Relaxed structures from a DFT study of Ta on Hf's site next to interstitial N in HfO2 (P21/c); at a 3-fold site of O

They can include metastable forms, forms that only their symmetry keeps from distorting, and reference structures, such as a clean host or a free molecule. Many lattices were held, and may come from another functional. Learned potentials proposed many of the starting structures, and made any amorphous part.

A supercell with the defect (31 Hf, 1 N, 64 O and 1 Ta atoms), relaxed in r2SCAN:
97
Lattice="1.7293 0 -10.4475 9.3624 0 5.2101 -5.1136 -10.3633 0.0068" pbc="T T T"
Hf 0.403 -2.369 -9.353
Hf -2.485 -10.149 -8.916
N -0.702 -5.982 -8.815
O 4.341 -0.879 -8.64
O 1.071 -9.027 -7.998
O -0.858 -7.127 -7.88
O 1.056 -3.826 -7.929
O 1.605 -6.531 -7.756
O 1.552 -1.318 -7.733
O -1.735 -9.481 -7.028
O 3.368 -4.313 -7.032
Hf -0.063 -5.429 -6.773
Hf 5.084 -5.407 -6.771
Hf 5.084 -0.22 -6.757
Hf 2.189 -7.987 -6.323
Hf -2.854 -7.923 -6.306
Hf 2.177 -2.814 -6.316
Hf 7.304 -2.799 -6.328
O 3.917 -6.912 -6.045
O 3.902 -1.713 -6.04
O -1.395 -6.615 -5.69
O 0.608 -9.09 -5.354
O 5.773 -9.102 -5.35
O 5.713 -3.913 -5.355
O 0.616 -3.941 -5.334
O 1.105 -6.464 -5.129
O 6.224 -6.439 -5.129
O 1.109 -1.251 -5.126
O 6.221 -1.247 -5.127
O -2.145 -8.668 -4.438
O 2.939 -8.642 -4.428
O 2.922 -3.452 -4.424
O 8.034 -3.449 -4.433
Hf -0.47 -7.515 -4.094
Hf 4.653 -7.548 -4.144
Hf -0.449 -2.384 -4.142
Hf 4.637 -2.353 -4.149
Hf -3.355 -10.135 -3.725
Hf 1.754 -10.137 -3.709
Hf 1.747 -4.963 -3.71
Hf 6.787 -4.909 -3.746
O 3.47 -6.044 -3.434
O 3.472 -0.869 -3.425
O 8.594 -0.859 -3.436
O -1.695 -6.108 -3.257
O 5.325 -9.009 -2.755
O 0.195 -9.033 -2.708
O 0.17 -3.857 -2.714
O 5.258 -3.816 -2.731
O 0.68 -6.502 -2.487
O 5.775 -6.472 -2.511
O 0.683 -1.341 -2.508
O 5.792 -1.325 -2.515
O 7.602 -4.295 -1.868
O -2.61 -9.491 -1.847
O 2.513 -9.484 -1.819
O 2.489 -4.307 -1.818
Hf -0.899 -5.405 -1.485
Hf 4.209 -5.388 -1.525
Hf 4.216 -0.217 -1.541
Hf 9.352 -0.196 -1.546
Hf 1.326 -7.997 -1.096
Hf 1.32 -2.81 -1.085
Hf 6.446 -2.803 -1.104
O -2.021 -6.985 -0.789
O 3.019 -6.89 -0.818
O 3.04 -1.716 -0.813
O 8.165 -1.711 -0.821
O -0.265 -9.087 -0.103
O 4.902 -9.074 -0.15
O -0.241 -3.931 -0.087
O 4.875 -3.912 -0.127
O 0.212 -6.48 0.145
O 5.313 -6.422 0.112
O 0.242 -1.255 0.111
O 5.361 -1.245 0.093
O -2.935 -8.732 0.714
O 2.077 -8.661 0.781
O 2.075 -3.464 0.802
O 7.197 -3.481 0.788
Ta -1.333 -7.604 1.069
Hf 3.787 -7.552 1.065
Hf 3.792 -2.38 1.072
Hf 0.908 -10.159 1.515
Hf 0.877 -4.969 1.539
Hf 6.019 -4.975 1.521
O 2.616 -6.046 1.79
O 7.732 -0.885 1.796
O 4.433 -9.036 2.472
O 4.45 -3.853 2.485
O 4.922 -6.527 2.714
O 4.929 -1.334 2.708
O 1.637 -9.506 3.412
O 6.741 -4.318 3.44
Hf 8.479 -0.224 3.68
Hf 5.574 -8.003 4.094
O 7.301 -1.726 4.401

A supercell with the defect (31 Hf, 1 N, 64 O and 1 Ta atoms), relaxed in HSE06:
97
Lattice="1.7293 0 -10.4475 9.3624 0 5.2101 -5.1136 -10.3633 0.0068" pbc="T T T"
Hf 0.398 -2.367 -9.353
Hf -2.48 -10.149 -8.916
N -0.709 -5.999 -8.796
O 4.331 -0.893 -8.625
O 1.079 -9.024 -8.006
O -0.851 -7.128 -7.882
O 1.067 -3.827 -7.937
O 1.596 -6.527 -7.752
O 1.54 -1.316 -7.726
O -1.733 -9.478 -7.039
O 3.379 -4.296 -7.05
Hf -0.068 -5.432 -6.773
Hf 5.08 -5.407 -6.77
Hf 5.077 -0.222 -6.754
Hf 2.192 -7.986 -6.323
Hf -2.852 -7.928 -6.306
Hf 2.18 -2.816 -6.316
Hf 7.308 -2.798 -6.328
O 3.905 -6.894 -6.026
O 3.891 -1.7 -6.022
O -1.396 -6.619 -5.689
O 0.621 -9.092 -5.363
O 5.787 -9.101 -5.358
O 5.726 -3.912 -5.363
O 0.627 -3.941 -5.342
O 1.096 -6.467 -5.121
O 6.211 -6.438 -5.121
O 1.097 -1.253 -5.117
O 6.208 -1.25 -5.118
O -2.136 -8.681 -4.453
O 2.952 -8.661 -4.448
O 2.933 -3.47 -4.443
O 8.044 -3.463 -4.45
Hf -0.476 -7.515 -4.094
Hf 4.649 -7.547 -4.144
Hf -0.454 -2.382 -4.142
Hf 4.632 -2.353 -4.148
Hf -3.351 -10.135 -3.724
Hf 1.76 -10.137 -3.709
Hf 1.752 -4.963 -3.71
Hf 6.793 -4.907 -3.748
O 3.459 -6.063 -3.415
O 3.461 -0.884 -3.407
O 8.583 -0.876 -3.417
O -1.702 -6.118 -3.251
O 5.333 -9.012 -2.764
O 0.207 -9.035 -2.716
O 0.182 -3.858 -2.723
O 5.27 -3.819 -2.74
O 0.668 -6.501 -2.48
O 5.768 -6.473 -2.504
O 0.671 -1.339 -2.499
O 5.781 -1.323 -2.506
O -2.6 -9.476 -1.861
O 7.609 -4.285 -1.88
O 2.525 -9.467 -1.838
O 2.501 -4.291 -1.836
Hf -0.904 -5.405 -1.487
Hf 4.206 -5.39 -1.526
Hf 4.212 -0.216 -1.54
Hf 9.347 -0.198 -1.546
Hf 1.33 -7.998 -1.097
Hf 1.326 -2.812 -1.085
Hf 6.45 -2.804 -1.104
O -2.029 -6.97 -0.774
O 3.008 -6.873 -0.799
O 3.029 -1.7 -0.796
O 8.154 -1.696 -0.804
O 4.912 -9.075 -0.156
O -0.258 -9.08 -0.109
O -0.23 -3.931 -0.096
O 4.885 -3.909 -0.136
O 5.304 -6.423 0.119
O 0.231 -1.257 0.12
O 5.349 -1.244 0.101
O 0.2 -6.481 0.153
O -2.927 -8.735 0.709
O 2.088 -8.678 0.762
O 2.086 -3.48 0.784
O 7.205 -3.493 0.772
Ta -1.334 -7.601 1.071
Hf 3.783 -7.55 1.066
Hf 3.787 -2.378 1.072
Hf 0.911 -10.156 1.516
Hf 0.88 -4.969 1.539
Hf 6.022 -4.973 1.52
O 2.606 -6.063 1.808
O 7.72 -0.9 1.813
O 4.445 -9.036 2.465
O 4.461 -3.854 2.477
O 4.913 -6.525 2.723
O 4.918 -1.33 2.717
O 1.648 -9.487 3.393
O 6.753 -4.301 3.421
Hf 8.475 -0.224 3.68
Hf 5.581 -8.003 4.095
O 7.289 -1.707 4.42

A supercell with the defect (31 Hf, 1 N, 64 O and 1 Ta atoms), relaxed in PBEsol:
97
Lattice="1.7293 0 -10.4475 9.3624 0 5.2101 -5.1136 -10.3633 0.0068" pbc="T T T"
Hf 0.405 -2.364 -9.354
Hf -2.486 -10.143 -8.916
N -0.724 -6.007 -8.804
O 4.34 -0.877 -8.64
O 1.072 -9.03 -7.993
O -0.851 -7.134 -7.866
O 1.052 -3.829 -7.929
O 1.604 -6.535 -7.765
O 1.551 -1.321 -7.735
O -1.734 -9.485 -7.027
O 3.367 -4.314 -7.033
Hf -0.06 -5.432 -6.774
Hf 5.085 -5.411 -6.771
Hf 5.087 -0.225 -6.756
Hf 2.185 -7.992 -6.325
Hf -2.856 -7.928 -6.306
Hf 2.174 -2.818 -6.316
Hf 7.302 -2.805 -6.33
O 3.913 -6.912 -6.045
O 3.9 -1.715 -6.04
O -1.402 -6.612 -5.689
O 0.608 -9.092 -5.35
O 5.711 -3.911 -5.356
O 5.775 -9.102 -5.348
O 0.617 -3.942 -5.332
O 1.105 -6.463 -5.133
O 6.221 -6.435 -5.134
O 1.108 -1.25 -5.127
O 6.222 -1.247 -5.128
O -2.142 -8.668 -4.438
O 2.942 -8.642 -4.43
O 2.924 -3.451 -4.425
O 8.04 -3.457 -4.437
Hf -0.469 -7.509 -4.096
Hf 4.655 -7.543 -4.145
Hf -0.446 -2.379 -4.142
Hf 4.639 -2.348 -4.149
Hf -3.358 -10.129 -3.725
Hf 1.752 -10.131 -3.709
Hf 1.746 -4.958 -3.71
Hf 6.783 -4.903 -3.747
O 3.469 -6.044 -3.433
O 3.469 -0.867 -3.424
O 8.591 -0.86 -3.434
O -1.697 -6.107 -3.257
O 5.325 -9.008 -2.752
O 0.196 -9.032 -2.706
O 0.172 -3.855 -2.712
O 5.257 -3.815 -2.729
O 0.68 -6.503 -2.49
O 5.777 -6.474 -2.515
O 0.683 -1.341 -2.509
O 5.791 -1.326 -2.517
O 7.604 -4.293 -1.87
O -2.608 -9.49 -1.845
O 2.515 -9.485 -1.821
O 2.492 -4.308 -1.819
Hf -0.896 -5.409 -1.485
Hf 4.212 -5.393 -1.525
Hf 4.218 -0.221 -1.541
Hf 9.354 -0.201 -1.546
Hf 1.325 -8.001 -1.098
Hf 1.319 -2.814 -1.086
Hf 6.445 -2.807 -1.105
O -2.022 -6.98 -0.786
O 3.018 -6.89 -0.817
O 3.039 -1.717 -0.813
O 8.163 -1.709 -0.82
O -0.265 -9.087 -0.101
O 4.902 -9.074 -0.148
O -0.24 -3.93 -0.086
O 4.876 -3.913 -0.125
O 0.213 -6.477 0.142
O 5.313 -6.421 0.109
O 0.242 -1.253 0.11
O 5.361 -1.243 0.09
O -2.933 -8.727 0.72
O 2.078 -8.66 0.78
O 2.077 -3.462 0.801
O 7.199 -3.48 0.786
Ta -1.324 -7.602 1.07
Hf 3.789 -7.546 1.066
Hf 3.795 -2.374 1.072
Hf 0.907 -10.154 1.514
Hf 0.874 -4.964 1.536
Hf 6.017 -4.969 1.519
O 2.614 -6.045 1.79
O 7.731 -0.885 1.798
O 4.434 -9.034 2.475
O 4.451 -3.853 2.486
O 4.922 -6.528 2.711
O 4.929 -1.336 2.706
O 1.639 -9.506 3.411
O 6.746 -4.316 3.435
Hf 8.482 -0.228 3.681
Hf 5.574 -8.004 4.096
O 7.298 -1.725 4.404

A supercell with the defect (31 Hf, 1 N, 64 O and 1 Ta atoms), relaxed in RPBE:
97
Lattice="1.7293 0 -10.4475 9.3624 0 5.2101 -5.1136 -10.3633 0.0068" pbc="T T T"
Hf 0.406 -2.367 -9.354
Hf -2.488 -10.145 -8.915
N -0.681 -5.956 -8.851
O 4.357 -0.854 -8.665
O 1.058 -9.027 -7.987
O -0.873 -7.103 -7.904
O 1.041 -3.822 -7.919
O 1.617 -6.544 -7.771
O 1.568 -1.322 -7.741
O -1.744 -9.49 -7.005
O 3.345 -4.348 -6.996
Hf -0.055 -5.429 -6.782
Hf 5.088 -5.409 -6.769
Hf 5.089 -0.218 -6.759
Hf 2.187 -7.99 -6.322
Hf -2.865 -7.921 -6.297
Hf 2.174 -2.813 -6.313
Hf 7.3 -2.799 -6.327
O 3.941 -6.95 -6.079
O 3.921 -1.741 -6.071
O -1.39 -6.622 -5.698
O 0.59 -9.089 -5.345
O 5.756 -9.104 -5.337
O 0.601 -3.946 -5.325
O 5.696 -3.919 -5.346
O 1.122 -6.458 -5.143
O 6.243 -6.441 -5.135
O 1.122 -1.248 -5.136
O 6.237 -1.241 -5.138
O -2.164 -8.645 -4.407
O 2.916 -8.607 -4.392
O 2.899 -3.417 -4.39
O 8.012 -3.414 -4.4
Hf -0.464 -7.514 -4.095
Hf 4.655 -7.547 -4.143
Hf -0.444 -2.386 -4.144
Hf 4.643 -2.354 -4.15
Hf -3.361 -10.137 -3.723
Hf 1.749 -10.136 -3.708
Hf 1.742 -4.963 -3.711
Hf 6.787 -4.913 -3.745
O 3.491 -6.007 -3.471
O 3.494 -0.838 -3.457
O 8.617 -0.823 -3.471
O -1.681 -6.083 -3.275
O 0.181 -9.031 -2.7
O 5.312 -9.004 -2.741
O 0.151 -3.854 -2.703
O 5.244 -3.813 -2.72
O 0.697 -6.506 -2.498
O 5.78 -6.476 -2.517
O 0.699 -1.347 -2.517
O 5.809 -1.33 -2.526
O 7.591 -4.317 -1.85
O -2.63 -9.524 -1.822
O 2.491 -9.521 -1.785
O 2.465 -4.34 -1.785
Hf -0.897 -5.404 -1.483
Hf 4.21 -5.386 -1.526
Hf 4.22 -0.219 -1.544
Hf 9.355 -0.197 -1.547
Hf 1.324 -7.998 -1.097
Hf 1.315 -2.81 -1.085
Hf 6.444 -2.806 -1.105
O 3.043 -6.925 -0.853
O 8.185 -1.742 -0.853
O -1.999 -7.016 -0.82
O 3.059 -1.747 -0.843
O -0.273 -9.096 -0.094
O 4.884 -9.078 -0.138
O -0.256 -3.932 -0.076
O 4.862 -3.917 -0.116
O 0.231 -6.474 0.133
O 5.324 -6.419 0.107
O 0.257 -1.249 0.103
O 5.377 -1.243 0.083
O -2.937 -8.728 0.721
O 2.055 -8.627 0.817
O 7.18 -3.456 0.818
O 2.054 -3.432 0.835
Ta -1.32 -7.604 1.061
Hf 3.789 -7.552 1.067
Hf 3.796 -2.379 1.072
Hf 0.906 -10.161 1.515
Hf 0.874 -4.966 1.538
Hf 6.012 -4.974 1.525
O 2.635 -6.011 1.758
O 7.755 -0.853 1.763
O 4.417 -9.033 2.484
O 4.434 -3.849 2.496
O 4.934 -6.531 2.706
O 4.944 -1.338 2.697
O 1.615 -9.544 3.449
O 6.715 -4.354 3.479
Hf 8.484 -0.224 3.681
Hf 5.571 -8.005 4.095
O 7.325 -1.763 4.367
